Relaxed crystal structures

K2PtAs2 (Cmcm), relaxed in r2SCAN:
{"group": "Cmcm", "cell": {"a": 10.307, "b": 7.777, "c": 6.816}, "sites": [["K", "8g", 0.2001, 0.5626, 0.25], ["Pt", "4c", 0, 0.9532, 0.25], ["As", "8f", 0, 0.2254, 0.0496]]}

K2PtAs2 (Cmcm), relaxed in r2SCAN:
{"group": "Cmcm", "cell": {"a": 6.434, "b": 14.336, "c": 6.101}, "sites": [["K", "4c", 0, 0.7968, 0.25], ["K", "4c", 0, 0.4206, 0.25], ["Pt", "4a", 0, 0, 0], ["As", "8g", 0.1883, 0.1108, 0.25]]}

PtAs2 (Pa-3), relaxed in r2SCAN:
{"group": "Pa-3", "cell": {"a": 6.009}, "sites": [["Pt", "4a", 0, 0, 0], ["As", "8c", 0.384, 0.384, 0.384]]}

KPtAs (P21/c), relaxed in r2SCAN:
{"group": "P2_1/c", "cell": {"a": 7.604, "b": 6.691, "c": 7.725, "beta": 127.46}, "sites": [["K", "4e", 0.3257, 0.3713, 0.2019], ["Pt", "4e", -0.0763, 0.1177, 0.0954], ["As", "4e", 0.7948, 0.1394, 0.7216]]}

KPtAs (P213), relaxed in r2SCAN:
{"group": "P2_13", "cell": {"a": 6.69}, "sites": [["K", "4a", 0.127, 0.127, 0.127], ["Pt", "4a", 0.3992, 0.3992, 0.3992], ["As", "4a", 0.8423, 0.8423, 0.8423]]}

Na2PtAs2 (P21/c), relaxed in r2SCAN:
{"group": "P2_1/c", "cell": {"a": 5.075, "b": 6.254, "c": 6.318, "beta": 85.73}, "sites": [["Na", "4e", 0.4408, 0.7361, 0.1539], ["Pt", "2a", 0, 0, 0], ["As", "4e", 0.0832, 0.3672, 0.1281]]}

KNaPtAs2 (P-1), relaxed in r2SCAN:
{"group": "P-1", "cell": {"a": 5.427, "b": 6.315, "c": 6.398, "alpha": 89.14, "beta": 85.92, "gamma": 86.31}, "sites": [["K", "2i", 0.4513, 0.7259, 0.1651], ["Na", "2i", 0.4458, 0.7668, 0.6516], ["Pt", "1a", 0, 0, 0], ["Pt", "1g", 0, 0.5, 0.5], ["As", "2i", 0.0595, 0.3597, 0.1358], ["As", "2i", 0.0887, 0.1246, 0.6218]]}

K2PtSbAs (P21), relaxed in r2SCAN:
{"group": "P2_1", "cell": {"a": 6.209, "b": 6.393, "c": 6.58, "beta": 80.91}, "sites": [["K", "2a", 0.3943, 0.8, 0.9482], ["K", "2a", 0.5824, 0.1904, 0.5663], ["Pt", "2a", 0.0017, 0.0154, 0.7613], ["As", "2a", 0.1063, 0.3758, 0.8711], ["Sb", "2a", 0.8967, 0.6368, 0.637]]}

K2PtAs2 (Pbca), relaxed in r2SCAN:
{"group": "Pbca", "cell": {"a": 12.059, "b": 6.16, "c": 6.324}, "sites": [["K", "8c", 0.2038, 0.7872, 0.3258], ["Pt", "4a", 0, 0, 0], ["As", "8c", 0.0509, 0.376, 0.1272]]}

KNaPtAs2 (P21/c), relaxed in r2SCAN:
{"group": "P2_1/c", "cell": {"a": 10.934, "b": 6.272, "c": 6.354, "beta": 84.41}, "sites": [["K", "4e", 0.0347, 0.2357, 0.824], ["Na", "4e", 0.4692, 0.7392, 0.1572], ["Pt", "4e", 0.2665, -0.0006, 0.0071], ["As", "4e", 0.3091, 0.3668, 0.1322], ["As", "4e", 0.224, 0.6303, 0.8834]]}
